Relaxed structures: Fm-3m CaS(100) on P-3m1 Ba3MgNb2O9(01-11)

3 cells of CaS(100) on 1 of Ba3MgNb2O9(01-11), with [001] along [2-1-10]; the film is strained by +1.5% and +1.4% in the plane and −0.3% along its normal. The learned potential PET-MAD placed the film on the substrate, for up to three pairs of terminations. DFT then relaxed up to 6 Å on each side of the interface, with the rest of the substrate held and the rest of the film rigid, and the same atoms of each slab alone.

The interface (15 Ba, 21 Ca, 5 Mg, 10 Nb, 45 O and 21 S atoms), relaxed in r2SCAN+rVV10:
117
Lattice="5.7618 0 0 2.8809 8.655 0 0 0 51.2" pbc="T T F"
O 5.761 8.629 6.715
Ba 2.885 2.678 6.89
O 5.761 2.832 6.851
O 2.881 5.715 6.861
Ba 5.766 5.959 6.883
Ba 2.886 8.606 6.92
O 1.397 1.469 8.841
O 4.365 1.47 8.841
Nb 5.764 2.818 8.776
O 4.331 4.281 8.829
O 7.187 4.285 8.828
Nb 2.883 5.786 8.837
O 4.286 7.128 8.83
O 7.24 7.128 8.831
Mg 5.763 8.635 8.813
O 2.881 5.702 10.808
Ba 2.884 2.869 10.909
O 5.762 2.853 10.892
Ba 5.764 5.744 10.899
Ba 2.882 8.611 10.891
O 5.761 8.639 10.957
O 1.441 1.414 12.928
O 4.321 1.414 12.928
O 4.36 4.245 12.917
O 7.163 4.245 12.917
Mg 2.881 5.741 12.928
O 4.36 7.238 12.938
O 7.163 7.238 12.938
Nb 5.762 8.554 12.877
Nb 5.762 2.929 12.979
O 5.762 2.845 14.9
Ba 2.881 2.86 14.966
Ba 5.762 5.746 14.967
O 2.881 5.761 15.032
Ba 2.881 8.63 14.966
O 5.762 8.63 14.966
O 1.48 1.368 16.994
O 4.282 1.368 16.994
Mg 5.762 2.865 17.005
O 1.479 4.361 17.015
O 4.282 4.361 17.015
Nb 2.881 5.677 16.954
O 4.321 7.192 17.005
O 7.202 7.192 17.005
Nb 2.881 0.052 17.056
Ba 2.881 2.869 19.044
O 2.881 5.754 19.043
Ba 5.762 5.754 19.043
Ba 2.881 8.638 19.043
O 5.762 8.623 18.977
O 5.762 2.884 19.109
Nb 5.762 2.803 21.022
O 1.399 1.489 21.09
O 4.363 1.488 21.09
O 1.438 4.313 21.087
O 4.324 4.313 21.087
Nb 2.881 5.829 21.138
O 4.281 7.143 21.076
O 7.242 7.142 21.076
Mg 5.762 8.645 21.087
Ba 2.881 2.867 23.14
O 5.761 2.864 23.133
O 2.881 5.74 23.058
Ba 5.762 5.77 23.149
Ba 2.881 8.644 23.144
O 2.881 0.032 23.188
O 4.365 4.241 25.145
O 7.16 4.239 25.145
Mg 2.881 5.754 25.148
Nb 5.762 8.574 25.113
O 1.424 1.439 25.179
O 4.332 1.442 25.179
Nb 5.762 2.948 25.167
O 4.358 7.28 25.167
O 7.168 7.282 25.166
Ca 2.881 2.927 27.221
Ca 2.881 8.588 27.166
Ca 5.76 5.796 27.373
S 2.881 0.048 27.638
S 5.762 2.86 27.638
S 2.88 5.756 27.629
S 5.761 0.005 30.274
S 2.88 2.887 30.275
Ca 2.88 5.776 30.348
S 5.761 5.771 30.28
Ca 2.88 0.017 30.372
Ca 5.761 2.871 30.38
S 2.88 0.003 33.144
Ca 5.761 0.003 33.144
Ca 2.88 2.888 33.144
S 5.761 2.888 33.144
S 2.88 5.773 33.144
Ca 5.761 5.773 33.144
Ca 2.88 0.003 35.978
S 5.761 0.003 35.978
S 2.88 2.888 35.978
Ca 5.761 2.888 35.978
Ca 2.88 5.773 35.978
S 5.761 5.773 35.978
S 2.88 0.003 38.812
Ca 5.761 0.003 38.812
Ca 2.88 2.888 38.812
S 5.761 2.888 38.812
S 2.88 5.773 38.812
Ca 5.761 5.773 38.812
S 5.762 0.004 41.623
S 2.881 2.888 41.623
S 5.762 5.774 41.623
Ca 2.884 0.004 41.657
Ca 5.765 2.889 41.657
Ca 2.884 5.774 41.657
Ca 0.003 0.002 44.399
Ca 2.884 2.887 44.399
Ca 5.765 5.772 44.399
S 2.884 0.004 44.483
S 5.765 2.888 44.483
S 2.884 5.774 44.483

The strained slab of Fm-3m CaS(100) alone (21 Ca and 21 S atoms), relaxed in r2SCAN+rVV10:
42
Lattice="5.7618 0 0 2.8809 8.655 0 0 0 30.24" pbc="T T F"
S 2.882 0.001 6.615
S 5.763 2.886 6.616
S 2.883 5.772 6.616
Ca 0.002 -0.001 6.701
Ca 2.883 2.883 6.7
Ca 5.766 5.769 6.702
Ca 2.882 0.001 9.441
Ca 5.763 2.886 9.442
Ca 2.881 5.771 9.441
S 5.762 0.003 9.473
S 2.88 2.888 9.473
S 5.761 5.773 9.474
S 2.88 0.002 12.286
Ca 5.761 0.002 12.286
Ca 2.88 2.887 12.286
S 5.761 2.887 12.286
S 2.88 5.772 12.286
Ca 5.761 5.772 12.286
Ca 2.88 0.002 15.12
S 5.761 0.002 15.12
S 2.88 2.887 15.12
Ca 5.761 2.887 15.12
Ca 2.88 5.772 15.12
S 5.761 5.772 15.12
S 2.88 0.002 17.954
Ca 5.761 0.002 17.954
Ca 2.88 2.887 17.954
S 5.761 2.887 17.954
S 2.88 5.772 17.954
Ca 5.761 5.772 17.954
Ca 2.884 0.003 20.8
S 5.762 0.003 20.765
S 2.881 2.888 20.765
Ca 5.765 2.888 20.8
Ca 2.884 5.773 20.8
S 5.762 5.773 20.765
Ca 0.003 0.001 23.541
Ca 2.884 2.886 23.541
Ca 5.765 5.771 23.541
S 2.884 0.003 23.625
S 5.765 2.888 23.625
S 2.884 5.773 23.625

The interface (15 Ba, 21 Ca, 5 Mg, 10 Nb, 45 O and 21 S atoms), relaxed in r2SCAN+rVV10:
117
Lattice="5.7618 0 0 2.8809 8.655 0 0 0 51.2" pbc="T T F"
O 1.377 1.495 6.561
O 4.388 1.495 6.561
O 1.434 4.282 6.551
O 4.33 4.282 6.559
O 4.263 7.087 6.566
O 7.263 7.085 6.568
Mg 5.763 8.623 6.57
Nb 5.764 2.79 6.662
Nb 2.883 5.791 6.68
Ba 2.883 2.836 8.507
O 2.881 5.711 8.549
Ba 5.764 5.759 8.493
Ba 2.881 8.603 8.495
O 5.764 2.853 8.57
O 5.763 8.642 8.65
O 1.435 1.417 10.632
O 4.33 1.419 10.63
O 4.365 4.232 10.624
O 7.159 4.232 10.623
Mg 2.88 5.739 10.637
O 4.363 7.24 10.648
O 7.16 7.24 10.649
Nb 5.761 8.548 10.567
Nb 5.761 2.922 10.717
O 5.762 2.845 12.608
Ba 2.881 2.86 12.674
Ba 5.762 5.746 12.675
O 2.881 5.761 12.74
Ba 2.881 8.63 12.674
O 5.762 8.63 12.674
O 1.48 1.368 14.702
O 4.282 1.368 14.702
Mg 5.762 2.865 14.713
O 1.479 4.361 14.723
O 4.282 4.361 14.723
Nb 2.881 5.677 14.662
O 4.321 7.192 14.713
O 7.202 7.192 14.713
Nb 2.881 0.052 14.764
O 5.762 8.623 16.685
Ba 2.881 2.869 16.752
O 5.762 2.884 16.817
O 2.881 5.754 16.751
Ba 5.762 5.754 16.751
Ba 2.881 8.638 16.751
Nb 5.762 2.8 18.739
O 1.401 1.484 18.801
O 4.36 1.484 18.801
O 1.44 4.315 18.79
O 4.321 4.315 18.79
Nb 2.881 5.83 18.841
O 4.282 7.146 18.779
O 7.241 7.146 18.779
Mg 5.762 8.643 18.79
Ba 2.881 2.869 20.804
O 5.762 2.876 20.834
O 2.881 5.741 20.76
Ba 5.762 5.775 20.82
Ba 2.881 8.637 20.81
O 2.881 0.024 20.913
O 1.427 1.444 22.86
O 4.333 1.444 22.86
Nb 5.762 2.928 22.924
O 4.366 4.261 22.854
O 7.157 4.261 22.854
Mg 2.881 5.753 22.932
O 4.36 7.255 22.864
O 7.163 7.255 22.864
Nb 5.762 8.589 22.865
Ba 5.762 5.779 24.75
Ba 2.881 8.549 24.749
Ba 2.881 2.954 24.753
O 2.88 0.031 24.896
O 5.761 2.866 24.886
O 2.88 5.754 25.134
Ca 2.88 5.761 27.465
Ca 5.761 8.653 27.621
S 5.761 0.025 27.742
S 2.88 2.854 27.747
Ca 5.761 2.88 27.671
S 5.761 5.762 27.74
Ca 2.88 2.896 30.527
S 5.76 2.877 30.491
S 2.88 5.763 30.48
Ca 5.76 5.77 30.517
Ca 2.88 8.628 30.523
S 5.76 8.653 30.481
S 2.88 2.879 33.326
Ca 5.76 2.879 33.326
Ca 2.88 5.764 33.326
S 5.76 5.764 33.326
S 2.879 8.649 33.326
Ca 5.76 8.649 33.326
Ca 2.88 2.879 36.16
S 5.76 2.879 36.16
S 2.88 5.764 36.16
Ca 5.76 5.764 36.16
Ca 2.879 8.649 36.16
S 5.76 8.649 36.16
S 2.88 2.879 38.994
Ca 5.76 2.879 38.994
Ca 2.88 5.764 38.994
S 5.76 5.764 38.994
S 2.879 8.649 38.994
Ca 5.76 8.649 38.994
Ca 2.884 2.88 41.839
S 5.761 2.88 41.804
S 2.88 5.765 41.804
Ca 5.764 5.765 41.839
Ca 2.884 8.65 41.839
S 5.761 8.65 41.804
Ca 5.765 2.878 44.581
Ca 2.884 5.763 44.581
Ca 5.764 8.649 44.581
S 2.883 2.88 44.664
S 5.764 5.765 44.664
S 2.883 8.65 44.664
